Relaxed structures: RaSr3S4

One point defect at a time was put into RaSr3S4: Sr vacancy (site 1 of 2); Ra vacancy; Sr interstitial. The perfect cell has 32 atoms. Its lattice was held, and the atoms relaxed.

RaSr3S4 (Cmmm), relaxed in r2SCAN+D4:
{"group": "Cmmm", "cell": {"a": 8.757, "b": 12.361, "c": 4.361}, "sites": [["Ra", "2a", 0, 0, 0], ["S", "4h", 0.2349, 0.5, 0.5], ["S", "4i", 0, 0.2571, 0], ["Sr", "2b", 0, 0.5, 0], ["Sr", "4f", 0.25, 0.25, 0.5]]}

A neutral Sr vacancy (site 1 of 2) in RaSr3S4 (Cmmm), 32-atom cell, spin-polarized, relaxed in r2SCAN:
{"group": "Immm", "cell": {"a": 8.781, "b": 12.397, "c": 17.497}, "sites": [["Ra", "2a", 0, 0, 0], ["Ra", "2c", 0, 0, 0.5], ["Ra", "4i", 0, 0, 0.2531], ["S", "4g", 0, 0.2571, 0], ["S", "4h", 0, 0.2467, 0.5], ["S", "8l", 0, 0.2571, 0.2503], ["S", "8m", 0.2339, 0.5, 0.1246], ["S", "8m", 0.242, 0.5, 0.3705], ["Sr", "2d", 0, 0.5, 0], ["Sr", "4j", 0, 0.5, 0.2511], ["Sr", "16o", 0.2499, 0.2472, 0.1251]]}

A neutral Sr vacancy (site 1 of 2) in RaSr3S4 (Cmmm), 32-atom cell, spin-polarized, relaxed in PBEsol:
{"group": "Immm", "cell": {"a": 8.672, "b": 12.242, "c": 17.278}, "sites": [["Ra", "2a", 0, 0, 0], ["Ra", "2c", 0, 0, 0.5], ["Ra", "4i", 0, 0, 0.2532], ["S", "4g", 0, 0.2572, 0], ["S", "4h", 0, 0.2471, 0.5], ["S", "8l", 0, 0.2571, 0.2502], ["S", "8m", 0.2335, 0.5, 0.1246], ["S", "8m", 0.2429, 0.5, 0.3702], ["Sr", "2d", 0, 0.5, 0], ["Sr", "4j", 0, 0.5, 0.2514], ["Sr", "16o", 0.2496, 0.253, 0.3751]]}

A neutral Sr vacancy (site 1 of 2) in RaSr3S4 (Cmmm), 32-atom cell, spin-polarized, relaxed in r2SCAN+D4:
{"group": "Immm", "cell": {"a": 8.757, "b": 12.361, "c": 17.443}, "sites": [["Ra", "2a", 0, 0, 0], ["Ra", "2c", 0, 0, 0.5], ["Ra", "4i", 0, 0, 0.2528], ["S", "4g", 0, 0.2572, 0], ["S", "4h", 0, 0.2472, 0.5], ["S", "8l", 0, 0.2571, 0.2502], ["S", "8m", 0.234, 0.5, 0.1247], ["S", "8m", 0.2412, 0.5, 0.3709], ["Sr", "2d", 0, 0.5, 0], ["Sr", "4j", 0, 0.5, 0.2512], ["Sr", "16o", 0.25, 0.2473, 0.125]]}

A neutral Ra vacancy in RaSr3S4 (Cmmm), 32-atom cell, spin-polarized, relaxed in r2SCAN:
{"group": "Immm", "cell": {"a": 8.781, "b": 12.397, "c": 17.497}, "sites": [["Ra", "2c", 0, 0, 0.5], ["Ra", "4i", 0, 0, 0.2442], ["S", "4g", 0, 0.2603, 0], ["S", "4h", 0, 0.257, 0.5], ["S", "8l", 0, 0.2565, 0.2493], ["S", "8m", 0.2232, 0.5, 0.3728], ["S", "8m", 0.2378, 0.5, 0.125], ["Sr", "2b", 0, 0.5, 0.5], ["Sr", "2d", 0, 0.5, 0], ["Sr", "4j", 0, 0.5, 0.2454], ["Sr", "16o", 0.2483, 0.2458, 0.1231]]}

A neutral Ra vacancy in RaSr3S4 (Cmmm), 32-atom cell, spin-polarized, relaxed in PBEsol:
{"group": "Immm", "cell": {"a": 8.672, "b": 12.242, "c": 17.278}, "sites": [["Ra", "2c", 0, 0, 0.5], ["Ra", "4i", 0, 0, 0.2436], ["S", "4g", 0, 0.2609, 0], ["S", "4h", 0, 0.2571, 0.5], ["S", "8l", 0, 0.2565, 0.2497], ["S", "8m", 0.2243, 0.5, 0.3729], ["S", "8m", 0.2381, 0.5, 0.1253], ["Sr", "2b", 0, 0.5, 0.5], ["Sr", "2d", 0, 0.5, 0], ["Sr", "4j", 0, 0.5, 0.2469], ["Sr", "16o", 0.2477, 0.2454, 0.1229]]}

A neutral Ra vacancy in RaSr3S4 (Cmmm), 32-atom cell, spin-polarized, relaxed in r2SCAN+D4:
{"group": "Immm", "cell": {"a": 8.757, "b": 12.361, "c": 17.443}, "sites": [["Ra", "2c", 0, 0, 0.5], ["Ra", "4i", 0, 0, 0.244], ["S", "4g", 0, 0.26, 0], ["S", "4h", 0, 0.2571, 0.5], ["S", "8l", 0, 0.2566, 0.2495], ["S", "8m", 0.2237, 0.5, 0.3732], ["S", "8m", 0.2376, 0.5, 0.1251], ["Sr", "2b", 0, 0.5, 0.5], ["Sr", "2d", 0, 0.5, 0], ["Sr", "4j", 0, 0.5, 0.2458], ["Sr", "16o", 0.2481, 0.2459, 0.1231]]}

A neutral Sr interstitial in RaSr3S4 (Cmmm), 32-atom cell, relaxed in r2SCAN:
{"group": "Imm2", "cell": {"a": 8.781, "b": 17.497, "c": 12.397}, "sites": [["Ra", "4d", 0, 0.1253, 0.9923], ["Ra", "4d", 0, 0.3547, 0.0213], ["S", "4c", 0.2373, 0.5, 0.4958], ["S", "4c", 0.2375, 0, 0.4976], ["S", "4d", 0, 0.1242, 0.7384], ["S", "4d", 0, 0.1279, 0.253], ["S", "4d", 0, 0.3725, 0.7456], ["S", "4d", 0, 0.3745, 0.2642], ["S", "8e", 0.2283, 0.2529, 0.5029], ["Sr", "2b", 0, 0.5, 0.8746], ["Sr", "4c", 0.2142, 0, 0.2287], ["Sr", "4c", 0.249, 0.5, 0.2487], ["Sr", "4d", 0, 0.1263, 0.498], ["Sr", "4d", 0, 0.3771, 0.5023], ["Sr", "8e", 0.2472, 0.2498, 0.7541]]}

A neutral Sr interstitial in RaSr3S4 (Cmmm), 32-atom cell, relaxed in PBEsol:
{"group": "Imm2", "cell": {"a": 8.672, "b": 17.278, "c": 12.242}, "sites": [["Ra", "4d", 0, 0.1254, 0.9922], ["Ra", "4d", 0, 0.3548, 0.0211], ["S", "4c", 0.2372, 0, 0.4977], ["S", "4c", 0.2377, 0.5, 0.4954], ["S", "4d", 0, 0.1241, 0.7382], ["S", "4d", 0, 0.1282, 0.2525], ["S", "4d", 0, 0.3718, 0.7457], ["S", "4d", 0, 0.3746, 0.2646], ["S", "8e", 0.228, 0.2531, 0.5032], ["Sr", "2b", 0, 0.5, 0.8746], ["Sr", "4c", 0.2144, 0, 0.2289], ["Sr", "4c", 0.249, 0.5, 0.2484], ["Sr", "4d", 0, 0.1263, 0.4977], ["Sr", "4d", 0, 0.3774, 0.5028], ["Sr", "8e", 0.2474, 0.2496, 0.7542]]}

A neutral Sr interstitial in RaSr3S4 (Cmmm), 32-atom cell, relaxed in r2SCAN+D4:
{"group": "Imm2", "cell": {"a": 8.757, "b": 17.443, "c": 12.361}, "sites": [["Ra", "4d", 0, 0.1253, 0.9924], ["Ra", "4d", 0, 0.3548, 0.0212], ["S", "4c", 0.2373, 0, 0.4978], ["S", "4c", 0.2373, 0.5, 0.4957], ["S", "4d", 0, 0.1242, 0.7384], ["S", "4d", 0, 0.128, 0.253], ["S", "4d", 0, 0.3724, 0.7454], ["S", "4d", 0, 0.3746, 0.2643], ["S", "8e", 0.2281, 0.253, 0.5029], ["Sr", "2b", 0, 0.5, 0.8746], ["Sr", "4c", 0.2146, 0, 0.2288], ["Sr", "4c", 0.249, 0.5, 0.2486], ["Sr", "4d", 0, 0.1263, 0.498], ["Sr", "4d", 0, 0.3772, 0.5024], ["Sr", "8e", 0.2473, 0.2497, 0.7541]]}
